Relaxed point defects in Cd5Mg2Zn2S9 (C2)

Each is one defect in a periodic cell, named by the atoms that it adds and removes. Nearby atoms may have rearranged, and its site needn't be the most stable one. Unless it was free, the lattice is the bulk crystal's, which may come from another functional.

Zn in place of one S atom (Cd15Mg6S26Zn7, charge +2), relaxed in r2SCAN+rVV10:
54
Lattice="-6.3454 8.5618 -0.0172 -6.3454 -8.5618 -0.0172 -3.7764 0 11.4493" pbc="T T T"
Cd -6.344 -2.959 -0.008
S -4.427 -4.434 0.66
S -10.779 -1.45 0.653
Cd -2.762 2.682 1.115
Cd -8.855 0.044 1.299
Cd -8.91 5.661 1.251
S -7.097 -7.146 1.983
S -6.986 -1.532 2.012
S -6.881 4.24 2.096
Zn -5.042 2.713 2.385
Mg -5.172 -5.737 2.559
Mg -11.444 -2.684 2.6
Mg -5.15 -0.22 2.761
S -9.58 -4.194 3.173
S -3.083 -1.313 3.173
S -9.5 1.59 3.192
Zn -7.628 -8.512 3.798
Zn -7.641 -2.895 3.806
Zn -7.768 2.929 3.871
S -5.836 -4.234 4.343
S -5.779 1.556 4.318
S -12.165 -1.269 4.38
Cd -10.151 5.675 5.05
Cd -10.123 0.042 5.098
Cd -10.012 -5.66 5.239
S -8.218 -7.303 5.707
S -8.264 -1.602 5.667
S -8.241 4.162 5.746
Cd -6.335 -5.712 6.347
Cd -12.721 -2.783 6.323
Cd -6.366 -0.097 6.367
S -4.312 -1.374 7.046
S -10.728 -4.168 7.08
S -10.657 1.512 7.072
Zn -8.854 -8.549 7.587
Zn -8.87 -2.872 7.57
Zn -8.863 2.873 7.587
S -6.996 -4.102 8.197
S -13.346 -1.226 8.21
S -6.99 1.576 8.173
Mg -11.342 -5.716 8.837
Mg -11.369 0.03 8.848
Mg -11.333 5.671 8.831
S -9.463 -7.153 9.351
S -9.561 -1.523 9.391
S -9.466 4.211 9.397
Cd -7.486 -0.263 9.747
Cd -13.812 2.818 10.049
Cd -13.921 -2.809 10.07
S -12.06 -4.396 10.721
S -5.61 -1.494 10.761
S -11.821 1.403 10.789
Cd -10.071 -8.472 11.418
Cd -9.729 2.685 11.379

Zn in place of one S atom (Cd15Mg6S26Zn7, charge +4), relaxed in r2SCAN+rVV10:
54
Lattice="-6.3454 8.5618 -0.0172 -6.3454 -8.5618 -0.0172 -3.7764 0 11.4493" pbc="T T T"
Cd -6.304 -8.485 0.014
S -10.775 -1.457 0.607
S -4.433 1.456 0.616
S -4.465 -4.342 0.725
Cd -8.756 5.493 1.151
Cd -8.839 -5.701 1.258
Cd -8.808 -0.036 1.253
S -6.912 -7.122 2.064
S -6.906 -1.49 2.052
S -6.817 4.231 2.099
Mg -5.129 0.05 2.346
Mg -11.298 -2.804 2.503
Mg -11.339 2.821 2.587
S -9.345 -4.105 3.141
S -9.383 1.525 3.174
S -3.1 -1.223 3.298
Zn -7.338 8.258 3.36
Zn -7.708 2.92 3.747
Zn -7.537 -2.816 3.831
S -5.768 -4.24 4.362
S -12.066 -1.42 4.372
S -5.64 1.357 4.443
Zn -4.112 -0.194 5.049
Cd -10.08 0.013 5.041
Cd -4.141 3.318 4.966
Cd -9.973 5.402 5.006
S -8.266 -1.639 5.69
S -8.094 4.001 5.747
Cd -6.376 5.736 6.39
Cd -6.684 0.03 6.53
Cd -12.303 3.172 6.516
S -4.3 -1.345 6.976
S -10.655 1.445 7.032
S -10.695 -4.18 7.11
Zn -8.896 -2.804 7.607
Zn -8.893 2.825 7.648
S -13.319 -1.245 8.204
Zn -8.963 8.267 8.153
S -7.082 -4.094 8.277
S -7.046 1.617 8.325
Mg -5.136 -2.833 8.942
Mg -11.364 0.051 8.885
Mg -5.074 2.88 8.872
S -9.559 4.326 9.289
S -9.546 -7.119 9.392
S -9.545 -1.465 9.365
Cd -7.648 -0.045 10.143
Cd -7.566 5.663 10.109
Cd -13.926 2.843 10.153
S -11.98 -4.326 10.734
S -11.979 1.414 10.749
S -5.65 -1.432 10.817
Cd -10.108 -2.821 11.42
Cd -10.098 2.95 11.36

Zn in place of one S atom (Cd15Mg6S26Zn7, charge -2), loosely relaxed in r2SCAN+rVV10:
54
Lattice="-6.3454 8.5618 -0.0172 -6.3454 -8.5618 -0.0172 -3.7764 0 11.4493" pbc="T T T"
Cd -6.348 8.552 0
S -4.418 -4.296 0.659
S -10.77 -1.492 0.709
Cd -2.778 2.207 1.065
Cd -8.783 5.73 1.248
Cd -8.782 0.005 1.267
S -6.82 -1.411 2.024
Zn -5.186 2.934 1.963
S -6.806 -7.186 2.082
Mg -4.943 0.262 2.071
S -6.895 4.502 2.438
Mg -11.366 2.904 2.544
Mg -11.308 -2.63 2.764
S -3.132 -1.173 3.1
S -9.387 -4.03 3.198
S -9.377 1.62 3.167
Zn -7.607 -8.525 3.797
Zn -7.555 -2.771 3.803
Zn -7.585 2.878 3.974
S -5.735 1.459 4.289
S -5.754 -4.187 4.353
S -12.124 -1.223 4.529
Cd -10.072 -5.661 4.993
Cd -3.736 -2.77 4.976
Cd -10.029 0.101 5.088
S -8.255 -7.303 5.722
S -8.182 -1.525 5.698
S -8.313 4.129 5.806
Cd -6.356 -5.714 6.296
Cd -6.289 0.027 6.374
Cd -6.379 5.672 6.368
S -10.683 -4.244 7.024
S -4.317 -1.434 7.055
S -10.708 1.494 7.075
Zn -8.89 -2.814 7.546
Zn -2.536 -0.029 7.621
Zn -8.88 2.848 7.694
S -7.023 -4.11 8.139
S -7.044 1.534 8.23
S -13.458 -1.402 8.261
Mg -11.448 -0.115 8.775
Mg -11.318 5.582 8.837
Mg -5.122 2.869 8.851
S -9.617 -7.198 9.338
S -9.5 -1.47 9.309
S -9.59 4.025 9.561
Cd -7.733 -5.641 10.019
Cd -7.661 5.531 10.215
Cd -7.622 0.224 10.565
S -12.3 1.266 10.551
S -5.618 -1.545 10.663
S -12.01 -4.441 10.825
Cd -9.884 1.824 11.262
Cd -10.157 -2.808 11.375

Zn in place of one S atom (Cd15Mg6S26Zn7, charge -4), relaxed in r2SCAN+rVV10:
54
Lattice="-6.3454 8.5618 -0.0172 -6.3454 -8.5618 -0.0172 -3.7764 0 11.4493" pbc="T T T"
Cd -6.475 2.854 0.004
Cd -6.47 -2.644 0.173
S -4.553 -4.245 0.469
S -10.832 -1.529 0.63
S -4.533 1.345 0.678
Cd -8.91 5.601 1.34
Cd -2.677 2.905 1.388
Cd -9.598 0.532 1.777
S -7.14 -7.199 1.989
S -7.208 -1.163 2.028
S -6.892 4.265 2.053
Mg -5.235 -5.624 2.358
Mg -11.459 -2.776 2.57
Mg -5.194 0.028 2.625
S -9.496 -4.031 3.248
S -3.213 -1.317 3.196
Zn -9.725 2.06 3.727
Zn -7.684 -2.572 3.813
Zn -1.342 -0.069 3.836
Zn -7.59 2.857 3.933
S -5.966 -4 4.139
S -12.284 -1.482 4.405
S -5.623 1.592 4.446
Cd -9.919 -0.135 4.851
Cd -10.136 5.471 4.999
Cd -9.895 -5.68 5.145
Cd -11.846 2.125 5.269
S -8.034 -7.28 5.701
S -8.153 -1.651 5.926
S -8.119 4.223 5.947
Cd -6.324 0.036 6.329
Cd -12.61 -2.787 6.511
S -4.274 -1.392 7.003
S -10.596 -4.223 7.125
S -10.556 1.401 7.4
Zn -8.826 -8.543 7.52
Zn -8.692 -2.987 7.744
Zn -8.838 2.827 7.664
S -6.867 -4.307 8.052
S -13.346 -1.199 8.327
S -6.921 1.581 8.291
Mg -5.074 -2.891 8.776
Mg -11.328 -5.68 8.904
Mg -11.376 0.019 9.07
S -9.504 -7.197 9.352
S -9.536 -1.542 9.431
S -9.557 4.234 9.428
Cd -13.82 2.839 9.975
Cd -7.627 -0.038 10.109
Cd -7.641 5.677 10.117
S -5.687 -1.547 10.729
S -12.017 -4.329 10.792
S -12.109 1.287 10.943
Cd -3.786 -0.001 11.448

Zn in place of one S atom (Cd15Mg6S26Zn7, charge +3, atomic moments summing to 0.5 μB), relaxed in r2SCAN+rVV10:
54
Lattice="-6.3454 8.5618 -0.0172 -6.3454 -8.5618 -0.0172 -3.7764 0 11.4493" pbc="T T T"
Cd -12.637 0.043 -0.027
S -10.787 -1.508 0.645
S -4.465 -4.327 0.713
S -4.475 1.409 0.658
Cd -8.806 5.591 1.223
Cd -8.882 -5.707 1.267
Cd -8.843 -0.037 1.279
S -6.906 -7.117 2.018
S -6.942 -1.516 2.037
S -6.882 4.245 2.092
Mg -5.159 0.012 2.444
Mg -11.337 -2.861 2.56
Mg -11.342 2.835 2.581
S -9.395 -4.173 3.199
S -9.378 1.555 3.184
S -3.118 -1.174 3.334
Zn -7.36 8.303 3.372
Zn -7.602 -2.84 3.813
Zn -7.603 2.871 3.805
S -5.794 -4.231 4.348
S -12.084 -1.397 4.373
S -5.725 1.384 4.41
Cd -10.078 0.017 5.035
Cd -10.036 5.512 5.023
Cd -10.128 -5.572 5.093
Zn -3.656 0.242 5.196
S -8.286 -1.648 5.691
S -8.171 4.041 5.732
Cd -6.361 5.677 6.345
Cd -6.611 0.012 6.422
Cd -12.328 3.155 6.491
S -4.338 -1.314 6.931
S -10.66 1.445 7.04
S -10.687 -4.22 7.074
Zn -8.915 -2.823 7.602
Zn -8.873 2.832 7.631
Zn -8.96 8.325 8.013
S -13.343 -1.272 8.162
S -7.061 -4.075 8.269
S -7.041 1.581 8.272
Mg -5.101 -2.792 8.911
Mg -11.395 0.026 8.868
Mg -5.075 2.86 8.853
S -9.574 4.297 9.305
S -9.527 -7.13 9.379
S -9.561 -1.472 9.362
Cd -7.666 -0.019 10.131
Cd -13.914 2.859 10.142
Cd -7.595 5.676 10.093
S -12.019 -4.35 10.719
S -11.998 1.384 10.748
S -5.671 -1.426 10.804
Cd -10.141 -2.841 11.405
Cd -10.125 2.936 11.395

Zn in place of one S atom (Cd15Mg6S26Zn7, charge -1, atomic moments summing to 0.5 μB), relaxed in r2SCAN+rVV10:
54
Lattice="-6.3454 8.5618 -0.0172 -6.3454 -8.5618 -0.0172 -3.7764 0 11.4493" pbc="T T T"
S -4.423 -4.357 0.654
S -10.78 -1.454 0.697
Cd -2.848 2.397 1.06
Cd -8.837 5.712 1.234
Cd -8.803 0.027 1.293
S -6.972 -7.155 2.02
S -6.872 -1.459 2.003
Zn -5.231 2.937 2.11
Mg -5.035 0.169 2.196
S -6.943 4.476 2.414
Mg -5.099 -5.697 2.549
Mg -11.365 -2.615 2.729
S -3.155 -1.175 3.088
S -9.46 -4.06 3.166
S -9.443 1.608 3.203
Zn -7.638 -8.506 3.796
Zn -7.596 -2.818 3.793
Zn -7.671 2.894 3.991
S -5.792 -4.212 4.341
S -5.776 1.479 4.267
S -12.153 -1.204 4.497
Cd -10.086 -5.664 5.023
Cd -3.78 -2.787 4.971
Cd -10.051 0.076 5.134
S -8.269 -7.292 5.713
S -8.202 -1.57 5.685
S -8.318 4.164 5.822
Cd -6.345 -5.732 6.306
Cd -6.295 -0.029 6.344
Cd -6.384 5.722 6.376
S -10.705 -4.232 7.007
S -4.298 -1.432 7.058
S -10.688 1.502 7.107
Zn -8.875 -2.873 7.541
Zn -2.526 -0.012 7.62
Zn -8.852 2.848 7.689
S -7.004 -4.139 8.16
S -6.997 1.526 8.165
S -13.405 -1.314 8.27
Mg -5.076 2.849 8.823
Mg -11.318 5.586 8.841
Mg -11.388 -0.062 8.859
S -9.509 -1.542 9.307
S -9.542 -7.174 9.351
S -9.53 4.057 9.564
Cd -7.575 -5.722 10.056
Cd -7.632 5.616 10.178
Cd -7.639 0.089 10.393
S -5.635 -1.528 10.673
S -12.005 1.37 10.708
S -12.037 -4.444 10.776
Cd -9.5 1.926 11.195
Cd -10.141 -2.876 11.376
Cd -3.785 0.016 11.443

Zn in place of one S atom (Cd15Mg6S26Zn7, charge -3, atomic moments summing to 0.5 μB), relaxed in r2SCAN+rVV10:
54
Lattice="-6.3454 8.5618 -0.0172 -6.3454 -8.5618 -0.0172 -3.7764 0 11.4493" pbc="T T T"
Cd -6.405 -2.751 0.069
S -4.497 -4.31 0.559
S -10.782 -1.459 0.656
S -4.515 1.368 0.668
Cd -8.892 5.661 1.325
Cd -2.625 2.886 1.362
S -7.049 -7.173 2.001
Cd -9.159 0.212 1.969
S -6.883 4.28 1.983
S -7.018 -1.356 2.052
Mg -5.304 -5.484 2.511
Mg -11.435 -2.792 2.534
Mg -5.141 0.054 2.617
S -9.472 -4.051 3.227
S -3.178 -1.279 3.197
Zn -9.732 1.983 3.704
Zn -1.313 -0.031 3.833
Zn -7.615 2.906 3.787
Zn -7.687 -2.639 3.894
S -5.934 -3.993 4.348
S -12.371 -1.587 4.391
S -5.683 1.612 4.403
Cd -10.174 -0.257 4.73
Cd -9.943 -5.687 5.129
Cd -10.112 5.622 5.073
Cd -11.856 2.127 5.328
S -8.049 -7.261 5.694
S -8.263 -1.558 5.876
S -8.184 4.176 5.867
Cd -6.385 0.075 6.303
Cd -12.682 -2.861 6.54
S -4.326 -1.316 7.03
S -10.611 -4.21 7.1
S -10.562 1.365 7.386
Zn -8.83 -8.523 7.525
Zn -8.868 2.829 7.645
Zn -8.721 -2.937 7.702
S -6.902 -4.254 8.068
S -13.364 -1.208 8.31
S -6.942 1.608 8.271
Mg -5.091 -2.859 8.783
Mg -11.334 -5.674 8.876
Mg -11.418 0.026 9.101
S -9.494 -7.167 9.347
S -9.536 -1.511 9.422
S -9.569 4.25 9.398
Cd -13.819 2.856 9.977
Cd -7.616 -0.013 10.095
Cd -7.672 5.707 10.141
S -5.671 -1.503 10.734
S -12.039 -4.327 10.763
S -12.16 1.271 11.021
Cd -10.098 -8.537 11.413
Cd -10.252 2.831 11.397

One Mg vacancy (Cd30Mg11S54Zn12, charge -2), relaxed in r2SCAN+rVV10:
107
Lattice="-12.6908 5.7079 -0.0344 -2.569 -8.5618 -11.4665 2.569 -8.5618 11.4665" pbc="T T T"
Cd -8.938 -5.608 -11.373
S -3.175 -7.173 -9.398
S -9.386 -4.269 -9.343
Zn -10.149 -5.657 -7.713
Zn -3.825 -8.545 -7.611
S -2.008 -9.919 -7.078
S -8.349 -7.061 -7.099
Cd -6.324 -5.598 -6.477
Cd -12.65 -2.847 -6.404
S -4.487 -7.277 -5.751
S -10.798 -4.446 -5.766
Cd -8.888 -2.798 -5.278
Cd -2.591 -11.404 -5.102
Cd -8.909 -8.541 -5.146
Cd -2.592 -5.712 -5.13
S -6.909 -9.928 -4.391
S -13.258 -7.071 -4.424
S -6.924 -4.212 -4.409
S -13.261 -1.363 -4.422
Zn -5.09 -8.542 -3.873
Zn -11.436 -5.695 -3.907
Zn -5.102 -2.862 -3.898
Zn -11.434 -0.003 -3.892
S -9.6 -6.987 -3.255
S -9.587 -1.29 -3.291
S -3.261 -9.842 -3.23
S -3.247 -4.14 -3.238
Mg -1.283 -14.259 -2.599
Mg -7.603 -11.421 -2.592
Mg -1.288 -8.56 -2.605
Mg -7.613 -5.704 -2.642
Mg -1.274 -2.856 -2.61
Mg -7.624 0.003 -2.644
S -5.757 -12.906 -2.074
S -12.111 -10.037 -2.114
S -5.779 -7.201 -2.075
S -12.119 -4.339 -2.11
S -5.757 -1.477 -2.101
S -12.105 1.376 -2.099
Cd -10.159 -8.58 -1.359
Cd -3.842 -5.742 -1.36
Cd -10.181 -2.861 -1.406
Cd -10.166 2.848 -1.352
Cd -3.844 0.015 -1.34
Cd -3.882 -11.357 -1.243
S -1.917 -12.919 -0.715
S -8.239 -10.067 -0.701
S -1.91 -7.229 -0.684
S -8.246 -4.353 -0.724
S -1.892 -1.495 -0.708
S -8.216 1.362 -0.733
Cd -12.682 -11.384 -0.021
Cd -0.041 -11.4 0.01
Cd -6.247 -8.635 0.032
Cd -0.018 -5.708 -0.002
Cd -6.345 -2.832 -0.031
S -10.811 -7.199 0.665
S -4.449 -4.353 0.682
S -10.79 -1.502 0.656
S -4.442 1.372 0.683
S -10.776 4.231 0.67
S -4.515 -10.192 0.833
Cd -2.631 -8.681 1.323
Cd -8.847 -5.733 1.32
Cd -2.511 -2.857 1.334
Cd -8.858 0.011 1.3
Cd -2.555 -14.177 1.416
Cd -8.733 -11.471 1.379
S -6.925 -1.471 2.046
S -0.589 -10.038 2.076
S -6.931 -7.187 2.056
S -0.578 -4.328 2.07
Mg -11.419 -8.569 2.573
Mg -5.066 -5.732 2.588
Mg -11.438 -2.86 2.558
Mg -5.07 0.033 2.584
Mg -11.411 2.871 2.562
S -3.201 -12.581 3.18
S -9.449 -9.826 3.203
S -3.093 -7.003 3.211
S -9.449 -4.121 3.201
S -3.105 -1.279 3.225
S -9.454 1.572 3.198
Zn -1.326 -11.486 3.816
Zn -1.272 -5.72 3.841
Zn -7.597 -2.85 3.826
Zn -7.532 -8.613 3.865
S -5.774 -9.997 4.21
S 0.565 -12.777 4.384
S 0.558 -7.071 4.38
S -5.782 -4.218 4.367
Cd -3.874 -8.647 5.026
Cd -10.114 -5.711 5.076
Cd -3.768 -2.85 5.105
Cd -10.116 0.004 5.069
S -1.905 -10.156 5.709
S -8.236 -7.287 5.715
S -1.89 -4.448 5.724
S -8.229 -1.588 5.705
Cd -0.047 -8.575 6.343
Cd -6.341 -5.724 6.344
S -4.324 -7.091 7.035
S -10.687 -4.209 7.046
Zn -2.544 -5.707 7.615
Zn -8.863 -2.852 7.579
S -0.678 -6.985 8.215
S -7.017 -4.134 8.208

One Zn vacancy (Cd30Mg12S54Zn11, charge -2), relaxed in r2SCAN+rVV10:
107
Lattice="-12.6908 5.7079 -0.0344 -2.569 -8.5618 -11.4665 2.569 -8.5618 11.4665" pbc="T T T"
S -3.131 -7.218 -9.355
S -9.508 -4.327 -9.41
Zn -10.159 -5.713 -7.622
S -2.068 -9.875 -7.135
S -8.348 -7.064 -7.109
Cd -12.778 -2.917 -6.432
Cd -6.256 -5.775 -6.341
S -4.458 -7.362 -5.775
S -10.803 -4.432 -5.762
Cd -2.559 -11.329 -5.222
Cd -8.89 -8.555 -5.146
Cd -2.669 -5.791 -5.14
Cd -8.929 -2.856 -5.136
S -6.909 -9.928 -4.387
S -13.268 -7.06 -4.414
S -6.912 -4.207 -4.406
S -13.253 -1.364 -4.443
Zn -5.093 -8.491 -3.913
Zn -11.438 -5.71 -3.906
Zn -5.087 -2.863 -3.871
Zn -11.46 -0.015 -3.896
S -3.261 -9.835 -3.254
S -9.59 -6.988 -3.261
S -3.234 -4.13 -3.257
S -9.59 -1.271 -3.26
Mg -1.271 -14.258 -2.601
Mg -7.621 -11.408 -2.631
Mg -1.288 -8.561 -2.644
Mg -7.619 -5.699 -2.629
Mg -1.279 -2.848 -2.6
Mg -7.61 -0.003 -2.625
S -5.772 -12.899 -2.093
S -12.112 -10.048 -2.119
S -5.779 -7.178 -2.059
S -12.115 -4.335 -2.115
S -5.749 -1.474 -2.089
S -12.11 1.368 -2.116
Cd -3.825 -11.415 -1.385
Cd -10.194 -8.577 -1.376
Cd -3.837 -5.705 -1.372
Cd -10.191 -2.862 -1.38
Cd -10.19 2.851 -1.362
Cd -3.804 -0.012 -1.32
S -1.917 -12.921 -0.693
S -8.253 -10.071 -0.711
S -1.894 -7.212 -0.718
S -8.239 -4.336 -0.721
S -1.872 -1.506 -0.699
S -8.238 1.353 -0.729
Cd -6.326 -14.256 -0.008
Cd -0.013 -11.417 -0.012
Cd -6.354 -8.549 -0.011
Cd -0.023 -5.667 0.014
Cd -6.32 -2.838 -0.011
Cd -0.022 -17.045 0.078
S -4.453 -10.069 0.687
S -10.78 -7.188 0.658
S -4.426 -4.352 0.676
S -10.806 -1.498 0.66
S -4.442 1.359 0.696
S -10.805 4.196 0.666
Cd -8.893 -11.427 1.341
Cd -2.512 -8.57 1.326
Cd -8.85 -5.706 1.319
Cd -8.856 -0.005 1.319
Cd -2.415 -14.347 1.384
Cd -2.54 -2.766 1.427
S -6.937 -1.484 2.048
S -0.584 -10.045 2.07
S -6.919 -7.175 2.063
S -0.594 -4.323 2.073
Mg -11.463 -8.595 2.537
Mg -5.063 -11.434 2.594
Mg -5.065 -5.683 2.585
Mg -11.422 -2.85 2.571
Mg -5.017 -0.047 2.61
Mg -11.434 2.896 2.635
S -3.109 -12.706 3.232
S -9.446 -9.828 3.216
S -3.096 -6.983 3.216
S -9.45 -4.13 3.211
S -3.055 -1.209 3.247
S -9.441 1.573 3.202
Zn -1.259 -11.445 3.85
Zn -7.611 -8.564 3.829
Zn -7.595 -2.85 3.835
Zn -1.255 -5.679 3.862
S 0.557 -12.795 4.389
S -5.782 -9.918 4.362
S 0.564 -7.065 4.387
S -5.785 -4.212 4.373
Cd -3.738 -2.766 5.016
Cd -3.763 -8.559 5.088
Cd -10.137 -5.728 5.074
Cd -10.111 0.028 5.091
S -1.884 -10.148 5.721
S -8.233 -7.295 5.71
S -1.897 -4.422 5.727
S -8.231 -1.574 5.702
Cd -6.357 -5.701 6.33
Cd -0.01 -8.554 6.358
S -10.68 -4.218 7.04
S -4.335 -7.073 7.062
Zn -2.514 -5.69 7.579
Zn -8.87 -2.841 7.571
S -0.68 -6.988 8.233
S -7.029 -4.133 8.204

One Cd vacancy (Cd29Mg12S54Zn12, charge -2), relaxed in r2SCAN+rVV10:
107
Lattice="-12.6908 5.7079 -0.0344 -2.569 -8.5618 -11.4665 2.569 -8.5618 11.4665" pbc="T T T"
Cd -8.92 -5.697 -11.475
S -3.088 -7.286 -9.463
S -9.531 -4.315 -9.418
Zn -3.792 -8.501 -7.691
Zn -10.176 -5.702 -7.643
S -2.018 -9.932 -7.067
S -8.356 -7.067 -7.096
Cd -6.319 -5.701 -6.392
Cd -12.692 -2.848 -6.419
S -10.809 -4.445 -5.752
S -4.457 -7.301 -5.739
Cd -2.575 -11.415 -5.115
Cd -8.941 -8.555 -5.117
Cd -2.583 -5.697 -5.122
Cd -8.924 -2.857 -5.132
S -6.912 -9.925 -4.4
S -13.266 -7.078 -4.401
S -6.9 -4.217 -4.401
S -13.245 -1.358 -4.426
Zn -5.095 -8.556 -3.876
Zn -11.434 -5.735 -3.882
Zn -5.084 -2.838 -3.858
Zn -11.436 0.024 -3.881
S -9.583 -1.273 -3.259
S -3.251 -9.841 -3.232
S -9.599 -7.007 -3.217
S -3.229 -4.116 -3.241
Mg -1.223 -14.334 -2.577
Mg -7.648 -11.41 -2.613
Mg -1.273 -8.557 -2.614
Mg -7.627 -5.715 -2.623
Mg -7.612 0.022 -2.606
Mg -1.277 -2.783 -2.537
S -5.779 -12.891 -2.092
S -5.76 -7.184 -2.08
S -12.11 -4.337 -2.105
S -5.739 -1.446 -2.089
S -12.1 1.395 -2.117
S -12.18 -10.145 -2.043
Cd -3.831 -11.446 -1.35
Cd -10.309 -8.691 -1.382
Cd -3.833 -5.691 -1.351
Cd -10.181 -2.858 -1.367
Cd -3.69 -0.079 -1.303
Cd -10.256 2.969 -1.253
S -1.907 -12.934 -0.698
S -8.259 -10.062 -0.705
S -1.888 -7.196 -0.707
S -8.229 -4.344 -0.717
S -1.692 -1.375 -0.681
S -8.282 1.392 -0.733
Cd -0.001 -11.437 -0.002
Cd -6.375 -8.556 -0.018
Cd -6.315 -2.823 -0.027
Cd -12.689 0.065 -0.034
S -11.008 4.336 0.646
S -4.454 -10.056 0.68
S -10.785 -7.227 0.664
S -4.409 -4.321 0.696
S -10.799 -1.487 0.67
S -4.448 1.361 0.673
Cd -2.434 -2.741 1.224
Cd -2.394 -14.395 1.348
Cd -9.004 -11.505 1.275
Cd -2.509 -8.569 1.328
Cd -8.867 -5.732 1.311
Cd -8.852 0.023 1.313
S -0.579 -10.042 2.066
S -6.914 -7.176 2.057
S -0.593 -4.316 2.086
S -6.928 -1.469 2.05
Mg -11.473 -8.625 2.544
Mg -11.417 2.925 2.502
Mg -5.08 -11.43 2.575
Mg -5.061 -5.683 2.581
Mg -11.418 -2.846 2.576
Mg -5.052 0.01 2.58
S -3.097 -12.707 3.183
S -9.435 -9.838 3.184
S -3.101 -6.987 3.222
S -9.445 -4.135 3.196
S -3.091 -1.276 3.221
S -9.467 1.591 3.207
Zn -1.262 -11.43 3.844
Zn -7.608 -8.567 3.823
Zn -1.252 -5.694 3.848
Zn -7.6 -2.848 3.832
S 0.566 -12.783 4.364
S -5.779 -9.928 4.361
S 0.558 -7.07 4.395
S -5.784 -4.215 4.374
Cd -3.764 -8.562 5.098
Cd -10.122 -5.709 5.078
Cd -3.76 -2.836 5.077
Cd -10.109 0.01 5.087
S -1.883 -10.149 5.719
S -8.229 -7.292 5.696
S -1.897 -4.441 5.731
S -8.234 -1.594 5.698
Cd 0.002 -8.557 6.387
Cd -6.372 -5.688 6.359
S -10.675 -4.226 7.031
S -4.347 -7.066 7.057
Zn -2.519 -5.716 7.607
Zn -8.902 -2.792 7.647
S -0.689 -6.985 8.246
S -7.04 -4.129 8.21
